Relaxed surfaces of Ba2TaAlO6 (Fm-3m)

Miller indices refer to the conventional cell with roughly a = 8.0 Å. A slab's termination, or an adsorbate's site, needn't be the most stable one. Unless it was free, the lattice is the bulk crystal's, which may come from another functional.

A (110) slab (8 Al, 16 Ba, 48 O and 8 Ta atoms), relaxed in r2SCAN:
80
Lattice="7.9739 0 0 0 11.2768 0 0 0 27.1" pbc="T T F"
O 7.911 1.409 7.98
O 0.046 4.22 7.978
O 0.045 7.047 7.98
O 7.91 9.859 7.978
O 5.581 5.634 9.045
O 2.375 11.273 9.045
Ba 1.876 2.648 9.074
Ba 6.079 2.981 9.063
Ta 0.287 5.633 9.092
O 2.252 5.632 9.124
Ba 6.079 8.287 9.074
Ba 1.877 8.619 9.063
O 5.704 11.27 9.124
Ta 7.669 11.271 9.092
Al 3.962 5.634 9.683
Al 3.994 11.272 9.683
O 4.024 1.444 10.684
O 7.938 1.412 10.706
O 0.011 4.216 10.704
O 3.936 4.186 10.686
O 0.018 7.05 10.706
O 3.931 7.082 10.684
O 4.02 9.824 10.686
O 7.944 9.855 10.704
Al 7.961 2.814 12.014
Al 7.969 8.453 12.014
O 1.971 2.795 12.1
O 5.985 2.833 12.108
Ba 6.063 5.632 12.068
O 5.985 8.433 12.1
O 1.971 8.472 12.108
Ba 1.893 11.27 12.068
Ta 3.985 2.814 12.152
Ba 1.932 5.635 12.152
Ta 3.971 8.453 12.152
Ba 6.024 11.273 12.152
O 3.975 1.39 13.52
O 7.962 1.417 13.527
O 3.974 4.237 13.522
O 7.969 4.209 13.525
O 3.981 7.029 13.52
O 7.968 7.055 13.527
O 7.961 9.847 13.525
O 3.982 9.875 13.522
O 5.958 0.012 14.948
Ba 2.037 2.811 14.895
O 5.958 5.613 14.939
Ta 7.958 5.632 14.895
O 1.998 5.651 14.948
Ba 5.919 8.449 14.895
O 1.998 11.251 14.939
Ta 7.972 11.27 14.895
Ba 5.88 2.814 14.979
Al 3.982 5.631 15.034
Ba 2.076 8.452 14.979
Al 3.974 11.27 15.034
O 3.951 1.396 16.342
O 3.958 4.229 16.343
O 4.005 7.034 16.342
O 3.998 9.868 16.343
O 0.038 1.364 16.363
O 0.033 4.26 16.362
O 7.918 7.002 16.363
O 7.923 9.898 16.362
Al 0.007 2.812 17.364
Al 7.949 8.451 17.364
O 1.717 2.814 17.923
O 6.239 8.452 17.923
Ba 5.863 0.159 17.973
Ta 3.682 2.813 17.956
O 6.362 2.812 18.002
Ba 5.864 5.465 17.985
Ba 2.092 5.797 17.973
O 1.594 8.45 18.002
Ta 4.274 8.451 17.956
Ba 2.092 11.103 17.985
O 3.924 1.399 19.068
O 3.923 4.226 19.069
O 4.032 7.037 19.068
O 4.033 9.864 19.069

A (110) slab (4 Al, 8 Ba, 24 O and 4 Ta atoms), relaxed in r2SCAN with the first 20 atoms held:
40
Lattice="5.6384 0 0 0 7.9739 0 0 0 25.6788" pbc="T T F"
Al 2.819 0 10.719
Ba 0 1.993 10.719
O 2.819 1.977 10.719
Ta 2.819 3.987 10.719
Ba 0 5.98 10.719
O 2.819 5.997 10.719
O 1.421 0 12.117
O 4.217 0 12.117
O 1.398 3.987 12.14
O 4.24 3.987 12.14
Ta 0 0 13.538
O 0 2.01 13.538
Ba 2.819 1.993 13.538
Al 0 3.987 13.538
O 0 5.964 13.538
Ba 2.819 5.98 13.538
O 1.398 3.987 14.936
O 4.24 3.987 14.936
O 1.421 0 14.96
O 4.217 0 14.96
Ba 2.819 2.1 7.691
Ba 2.819 5.874 7.691
O 0 1.949 7.974
Al 0 3.987 8.011
O 0 6.025 7.974
Ta 0 0 8.148
O 1.611 0 9.117
O 4.028 0 9.117
O 1.439 3.987 9.178
O 4.199 3.987 9.178
Al 2.819 0 16.15
O 2.819 1.935 16.22
O 2.819 6.039 16.22
Ta 2.819 3.987 16.473
Ba 0 2.031 16.877
Ba 0 5.943 16.877
O 1.399 3.987 17.665
O 4.24 3.987 17.665
O 2.125 0 17.924
O 3.513 0 17.924

A (211) slab (7 Al, 14 Ba, 42 O and 7 Ta atoms), relaxed in r2SCAN:
70
Lattice="5.6384 0 0 0 13.8112 0 0 0 27.2071" pbc="T T F"
O 0.08 3.818 7.467
O 0.081 10.776 7.65
Ba 0.08 8.472 8.169
Ba 0.08 1.261 8.503
O 2.9 8.279 8.766
O 2.9 1.306 8.858
Ta 0.081 4.82 8.966
Al 0.081 11.709 9.044
O 1.575 5.841 9.409
O 4.225 5.841 9.41
O 1.451 12.758 9.5
O 4.348 12.758 9.501
Al 2.9 7.126 10.099
Ba 2.899 10.371 10.156
Ta 2.9 0.079 10.298
O 0.081 3.462 10.267
O 0.08 10.437 10.343
Ba 2.9 3.463 10.415
O 1.486 8.066 11.119
O 4.314 8.066 11.119
O 1.452 1.214 11.181
O 4.348 1.214 11.181
Ta 0.08 9.21 11.909
Al 0.081 2.229 12.034
O 2.9 5.731 11.982
Ba 0.081 5.839 12.045
O 2.9 12.685 11.996
Ba 0.081 12.698 12.063
O 1.46 3.447 12.758
O 4.339 3.447 12.758
O 1.501 10.37 12.76
O 4.299 10.369 12.76
O 0.08 1.164 13.623
Ta 2.9 4.604 13.604
O 0.08 8.043 13.584
Ba 2.9 8.094 13.553
Al 2.9 11.509 13.604
Ba 2.9 1.114 13.654
O 1.46 5.76 14.449
O 4.339 5.76 14.449
O 1.501 12.649 14.447
O 4.299 12.649 14.447
Ba 0.081 10.321 15.144
Ba 0.081 3.369 15.162
O 2.9 3.477 15.225
Al 0.081 6.978 15.173
O 2.9 10.334 15.211
Ta 0.08 13.809 15.298
O 1.452 7.994 16.026
O 4.348 7.994 16.026
O 1.486 1.141 16.088
O 4.314 1.141 16.088
Ba 2.9 5.745 16.792
O 0.081 5.746 16.94
Ta 2.9 9.128 16.909
O 0.08 12.582 16.864
Al 2.9 2.081 17.108
Ba 2.899 12.648 17.051
O 1.451 10.261 17.707
O 4.348 10.261 17.707
O 1.575 3.367 17.798
O 4.225 3.367 17.798
Ta 0.081 4.387 18.241
Al 0.081 11.309 18.163
O 2.9 7.901 18.349
O 2.9 0.929 18.442
Ba 0.08 7.947 18.704
Ba 0.08 0.736 19.038
O 0.081 12.243 19.557
O 0.08 5.389 19.74

A (100) slab (3 Al, 6 Ba, 18 O and 3 Ta atoms), relaxed in r2SCAN:
30
Lattice="5.6384 0 0 0 5.6384 0 0 0 27.7937" pbc="T T F"
O 0 0 7.905
Ba 0 2.819 7.998
Ta 0 0 9.752
O 1.428 1.499 9.823
O 4.211 1.499 9.823
O 1.428 4.14 9.823
O 4.211 4.14 9.823
Al 2.819 2.819 10.107
Ba 2.819 0 11.826
O 0 0 11.882
Ba 0 2.819 11.897
O 2.819 2.819 11.905
Al 0 0 13.897
O 1.407 1.401 13.897
O 4.231 1.401 13.897
Ta 2.819 2.819 13.897
O 1.407 4.237 13.897
O 4.231 4.237 13.897
O 0 0 15.912
Ba 0 2.819 15.896
O 2.819 2.819 15.888
Ba 2.819 0 15.967
Al 2.819 2.819 17.687
Ta 0 0 18.042
O 1.428 1.499 17.971
O 4.211 1.499 17.971
O 1.428 4.14 17.971
O 4.211 4.14 17.971
Ba 0 2.819 19.796
O 0 0 19.888

A (210) slab (12 Al, 24 Ba, 72 O and 12 Ta atoms), relaxed in r2SCAN with the first 60 atoms held:
120
Lattice="9.766 0 0 -3.2553 14.5583 0 0 0 27.4117" pbc="T T F"
Ba 0 2.184 11.473
O 4.87 2.19 11.466
Ba 1.628 5.823 11.473
O 6.524 5.817 11.481
O -1.641 9.469 11.466
Ba 3.255 9.463 11.473
O 0.013 13.096 11.481
Ba 4.883 13.102 11.473
Ta 6.511 1.456 12.365
O 2.448 3.273 12.35
O 7.331 3.291 12.365
Al 8.138 5.095 12.365
O -0.821 6.9 12.365
O 4.062 6.918 12.38
Ta 0 8.735 12.365
O 0.821 10.57 12.365
O 5.704 10.552 12.35
Al 1.628 12.375 12.365
O -2.448 14.197 12.38
O 2.435 14.179 12.365
O -0.013 4.373 13.249
O 3.242 11.653 13.249
Ba 3.255 0.728 13.256
O 8.152 0.722 13.264
Ba 4.883 4.367 13.256
O 1.641 8.001 13.264
Ba 6.511 8.007 13.256
Ba -1.628 11.647 13.256
Al 0 0 14.148
O 0.807 1.805 14.148
Ta 1.628 3.64 14.148
O 2.448 5.474 14.148
O 7.331 5.456 14.133
Al 3.255 7.279 14.148
O 4.062 9.084 14.148
Ta 4.883 10.919 14.148
O 0.821 12.735 14.133
O 5.704 12.753 14.148
O 5.69 1.823 14.163
O -0.821 9.102 14.163
O 3.269 2.906 15.047
Ba 8.138 2.912 15.039
Ba 0 6.551 15.039
O 4.87 6.557 15.032
Ba 1.628 10.191 15.039
O 6.524 10.185 15.047
O -1.641 13.836 15.032
Ba 3.255 13.83 15.039
O 4.076 0.379 15.931
O 8.959 0.361 15.916
Al 4.883 2.184 15.931
O 0.807 4.007 15.946
O 5.69 3.989 15.931
Ta 6.511 5.823 15.931
O 2.448 7.64 15.916
O 7.331 7.658 15.931
Al -1.628 9.463 15.931
O -0.821 11.268 15.931
O 4.062 11.286 15.946
Ta 0 13.102 15.931
O 2.623 11.277 7.661
O 8.379 4.913 7.878
O 0.536 8.691 8.079
O 4.121 13.874 8.487
O 8.862 2.384 8.754
Ta 3.703 12.013 8.842
Ta -0.033 4.274 8.941
O 0.83 6.023 8.922
O 5.743 6.179 8.875
O -0.648 13.403 8.897
Ba 8.085 7.312 8.964
Al 1.522 7.667 9.033
Al 8.364 0.732 9.116
Ba 0.187 10.859 9.208
Ba 6.445 3.817 9.521
Ba 4.711 0.089 9.641
O 5.052 10.931 9.585
O 1.661 3.501 9.686
O 3.194 7.392 9.667
O 6.49 14.481 9.77
Ta 4.889 6.61 10.438
O 2.53 12.109 10.353
O 7.275 1.07 10.529
O 4.058 4.643 10.536
O 5.774 8.462 10.535
O -2.401 11.876 10.549
Ta -1.596 13.73 10.451
O 2.558 1.121 10.566
O -0.854 4.625 10.603
O 0.881 8.343 10.644
Al 3.099 2.982 10.717
Al 6.503 10.196 10.777
O 6.532 1.459 16.763
O 0.001 8.737 16.767
O 1.606 12.338 16.849
O 8.114 5.068 16.871
Ba 3.277 5.177 16.941
Ba 1.729 1.399 16.956
Ba 4.948 8.674 16.958
Ba 6.516 12.458 16.981
Al -0.109 4.445 17.39
Al 3.127 11.673 17.401
O 4.162 2.5 17.667
O 5.833 6.136 17.709
O 7.407 9.783 17.669
O -0.665 13.419 17.711
O 2.533 10.006 17.842
Ta 8.259 0.922 17.894
O 9.082 2.768 17.861
O 0.697 5.934 17.902
Ta 1.704 8.111 17.897
O 3.93 13.127 17.966
O 9.712 0.049 18.549
Ba 4.977 0.086 18.54
Ba -1.591 7.409 18.542
Ba -0.215 10.852 18.548
Ba 6.257 3.592 18.562
O 3.199 7.307 18.553
O 7.157 1.253 19.358
O 0.623 8.5 19.367

A (110) slab (16 Al, 32 Ba, 96 O and 16 Ta atoms), relaxed in r2SCAN:
160
Lattice="11.2768 0 0 0 15.9478 0 0 0 27.1" pbc="T T F"
O 4.199 0.01 7.957
O 7.055 0.01 7.96
O 4.245 7.828 7.958
O 7.007 7.823 7.956
O 1.368 8.154 7.968
O 9.888 8.158 7.963
O 1.415 15.908 7.96
O 9.835 15.908 7.961
O 11.268 5.155 8.589
O 5.626 10.782 8.655
O 5.621 5.484 8.95
Ba 2.449 6.075 8.915
Ba 8.809 6.071 8.891
Ba 3.16 9.892 8.94
Ba 8.091 9.894 8.934
O 11.265 10.498 8.968
Ta 5.626 0.018 9.086
Ba 8.454 1.847 9.074
Ba 2.797 1.851 9.058
Ta 5.625 7.402 9.061
Ta 11.265 8.582 9.074
Ba 2.816 14.082 9.091
Ba 8.436 14.085 9.089
Ta 11.264 15.911 9.088
O 11.263 2.027 9.23
O 5.627 2.161 9.154
O 11.265 13.781 9.179
O 5.625 13.907 9.249
Al 11.265 3.764 9.581
Al 5.626 12.181 9.634
Al 5.625 3.848 9.662
Al 11.265 12.109 9.713
O 1.413 3.939 10.624
O 9.839 3.946 10.621
O 4.169 3.961 10.623
O 7.083 3.968 10.621
O 4.242 7.925 10.625
O 7.009 7.924 10.619
O 1.371 8.069 10.632
O 9.883 8.06 10.623
O 4.185 0.029 10.726
O 7.069 0.023 10.733
O 1.438 11.991 10.688
O 4.205 12.015 10.686
O 7.05 12.018 10.683
O 9.816 11.994 10.688
O 1.428 15.907 10.728
O 9.821 15.901 10.735
Al 2.807 7.988 11.946
Al 8.446 7.981 11.91
Al 2.807 0.004 12.003
O 2.773 6.002 12.008
O 8.478 6.013 12.005
Ba 11.266 6.079 12.001
Ba 5.623 9.888 12.026
O 8.413 9.953 12.043
Al 8.445 15.944 12.028
Ba 5.628 1.906 12.113
Ba 11.262 1.887 12.102
O 2.793 1.983 12.091
O 8.459 1.994 12.089
Ta 2.785 3.982 12.081
Ta 8.466 3.985 12.079
Ba 5.623 6 12.128
O 2.84 9.964 12.059
Ta 2.829 11.967 12.148
Ta 8.424 11.982 12.146
O 2.821 13.969 12.129
O 8.431 13.96 12.148
Ba 11.26 14.042 12.149
Ba 5.63 14.06 12.133
Ba 11.271 9.973 12.169
O 4.22 3.996 13.45
O 7.031 4.008 13.447
O 4.212 0.002 13.547
O 7.06 0.002 13.543
O 1.371 3.996 13.454
O 9.88 4.009 13.452
O 1.415 8 13.467
O 4.198 7.981 13.463
O 7.029 7.981 13.468
O 9.859 7.998 13.469
O 7.017 11.946 13.53
O 9.849 11.948 13.528
O 1.403 11.965 13.529
O 4.234 11.965 13.534
O 1.4 15.938 13.55
O 9.829 15.937 13.545
Ba 8.448 5.904 14.848
O 0 5.986 14.849
Ta 5.603 7.979 14.849
Ba 8.438 9.973 14.828
Ta 5.647 0.016 14.916
Ta 11.242 0.013 14.918
O 5.639 2.015 14.906
O 11.25 2.004 14.908
Ba 2.804 2.092 14.884
Ba 8.446 2.111 14.895
Ba 2.802 5.886 14.864
O 5.611 5.977 14.868
Ta 0.008 7.964 14.851
O 5.592 9.982 14.938
Ba 2.808 13.946 14.869
Al 5.625 3.994 14.994
Al 11.264 4.002 14.969
O 0.019 9.993 14.954
Ba 2.809 10.058 14.971
O 5.659 13.944 14.989
Ba 8.443 13.867 14.996
O 11.231 13.933 14.992
Al 5.625 11.959 15.051
Al 11.263 11.965 15.087
O 1.363 3.975 16.264
O 4.246 3.969 16.271
O 7.004 4.039 16.269
O 9.887 4.045 16.262
O 1.382 7.928 16.314
O 4.227 7.931 16.311
O 6.994 7.955 16.309
O 9.893 7.952 16.309
O 1.349 0.03 16.376
O 4.263 0.037 16.374
O 7.019 0.06 16.373
O 9.87 0.052 16.376
O 7.061 11.877 16.365
O 9.825 11.886 16.374
O 1.423 12.022 16.378
O 4.19 12.021 16.372
Al 2.807 0.15 17.335
Al 8.443 7.837 17.284
Al 8.444 0.234 17.416
Al 2.806 7.765 17.363
O 2.807 6.039 17.748
O 2.805 1.837 17.843
O 8.446 1.972 17.767
O 8.443 6.165 17.818
Ba 5.635 2.147 17.939
Ba 11.254 2.151 17.923
Ta 2.806 3.98 17.911
Ta 8.444 4.035 17.909
Ba 5.616 5.864 17.906
Ba 11.273 5.861 17.908
Ta 8.443 11.364 17.923
Ta 2.806 12.544 17.936
O 8.444 9.448 18.029
O 2.811 14.462 18.047
Ba 0.341 10.052 18.063
Ba 5.271 10.054 18.057
Ba 5.982 13.871 18.083
Ba 10.9 13.875 18.106
O 2.805 9.164 18.342
O 8.441 14.791 18.408
O 1.377 3.988 19.037
O 4.233 3.988 19.04
O 7.017 4.038 19.037
O 9.873 4.038 19.036
O 7.064 11.792 19.029
O 9.821 11.788 19.034
O 1.425 12.123 19.041
O 4.187 12.118 19.039
